Relaxed structures: F-43m AlP(110) on I-42d CuAlS2(110)

2 cells of AlP(110) on 1 of CuAlS2(110), with [1-12] along [1-11]; the film is strained by −3.4% and −4.4% in the plane and +2.8% along its normal. The learned potential PET-MAD placed the film on the substrate, for up to three pairs of terminations. DFT then relaxed up to 6 Å on each side of the interface, with the rest of the substrate held and the rest of the film rigid, and the same atoms of each slab alone.

The interface (30 Al, 10 Cu, 20 P and 20 S atoms), relaxed in r2SCAN+rVV10:
80
Lattice="6.4192 0 0 -2.0808 6.0726 0 0 0 50.4" pbc="T T F"
S -0.998 5.329 6.65
S 3.221 2.352 7.022
Cu 2.865 0.174 7.56
Al 5.089 3.421 7.571
Cu -1.885 5.835 8.67
S 0.036 2.184 8.831
Al 2.129 3.019 8.852
S 2.254 5.283 8.922
Al 3.233 0.011 10.718
S 3.211 2.269 10.717
Cu 5.379 3.022 10.677
S -0.983 5.323 10.746
Al 0 0 12.59
S 0.008 2.257 12.614
Cu 2.169 3.036 12.59
S 2.205 5.333 12.565
S -1.033 5.293 14.431
Cu 3.21 0 14.456
S 3.246 2.297 14.48
Al -1.04 3.036 14.456
Cu 0 0 16.321
S 0.036 2.297 16.297
Al 2.169 3.036 16.321
S 2.177 5.293 16.346
Al 3.21 0 18.187
S 3.217 2.257 18.163
Cu -1.04 3.036 18.187
S -1.004 5.333 18.212
Cu 2.169 3.039 20.048
S 2.2 5.33 20.025
Al 4.329 6.072 20.046
S 0.008 2.26 20.087
S 3.237 2.28 21.931
Al 5.35 3.054 21.906
S -1.038 5.301 21.879
Cu 1.119 6.06 21.914
S 0.061 2.254 23.747
Al 2.237 3.054 23.809
S 2.187 5.288 23.767
Cu 4.363 5.997 23.83
P 3.297 2.193 25.691
P -0.992 5.289 25.653
Al 1.197 5.934 25.727
Al -0.949 3.015 25.755
P 0.098 2.184 27.678
Al 2.29 2.933 27.701
P 2.282 5.244 27.688
Al -1.923 5.934 27.674
P 3.312 2.196 29.68
Al -0.908 2.923 29.677
P -0.939 5.235 29.689
Al 1.259 5.953 29.68
P 0.105 2.196 31.673
Al 2.296 2.922 31.673
P 2.275 5.232 31.673
Al -1.954 5.959 31.673
P 3.315 2.196 33.658
Al -0.913 2.922 33.658
P -0.935 5.232 33.658
Al 1.256 5.959 33.658
P 0.105 2.196 35.643
Al 2.296 2.922 35.643
P 2.275 5.232 35.643
Al -1.954 5.959 35.643
P 3.315 2.196 37.628
Al -0.913 2.922 37.628
P -0.935 5.232 37.628
Al 1.256 5.959 37.628
P 0.083 2.214 39.634
Al 2.28 2.938 39.578
P 2.252 5.25 39.634
Al -1.97 5.974 39.578
P 3.32 2.199 41.552
P -0.93 5.235 41.552
Al -0.902 2.922 41.687
Al 1.267 5.958 41.687
Al 6.216 0.131 43.153
Al 1.966 3.167 43.153
P -0.036 2.304 43.799
P 2.133 5.341 43.799

The strained slab of F-43m AlP(110) alone (20 Al and 20 P atoms), relaxed in r2SCAN+rVV10:
40
Lattice="6.4192 0 0 -2.0808 6.0726 0 0 0 32" pbc="T T F"
P 3.163 2.298 6.824
P -1.087 5.334 6.824
Al 3.01 0.114 7.458
Al 5.179 3.15 7.457
Al 2.307 2.909 8.941
Al -1.943 5.946 8.941
P 0.103 2.191 9.074
P 2.272 5.227 9.074
P 3.285 2.211 11.001
P -0.965 5.247 11.001
Al -0.93 2.929 11.057
Al 1.24 5.966 11.057
P 0.101 2.193 13.02
Al 2.292 2.919 13.021
P 2.27 5.229 13.02
Al -1.958 5.955 13.021
P 3.311 2.193 15.005
Al -0.918 2.919 15.005
P -0.939 5.229 15.005
Al 1.252 5.955 15.005
P 0.101 2.193 16.99
Al 2.292 2.919 16.99
P 2.27 5.229 16.99
Al -1.958 5.955 16.99
P 3.311 2.193 18.975
Al -0.918 2.919 18.975
P -0.939 5.229 18.975
Al 1.252 5.955 18.975
Al 2.276 2.935 20.926
Al -1.974 5.971 20.926
P 0.079 2.211 20.981
P 2.248 5.247 20.981
P 3.315 2.196 22.899
P -0.935 5.232 22.899
Al -0.906 2.919 23.034
Al 1.263 5.955 23.034
Al 6.212 0.128 24.5
Al 1.962 3.164 24.5
P -0.04 2.301 25.146
P 2.129 5.337 25.146
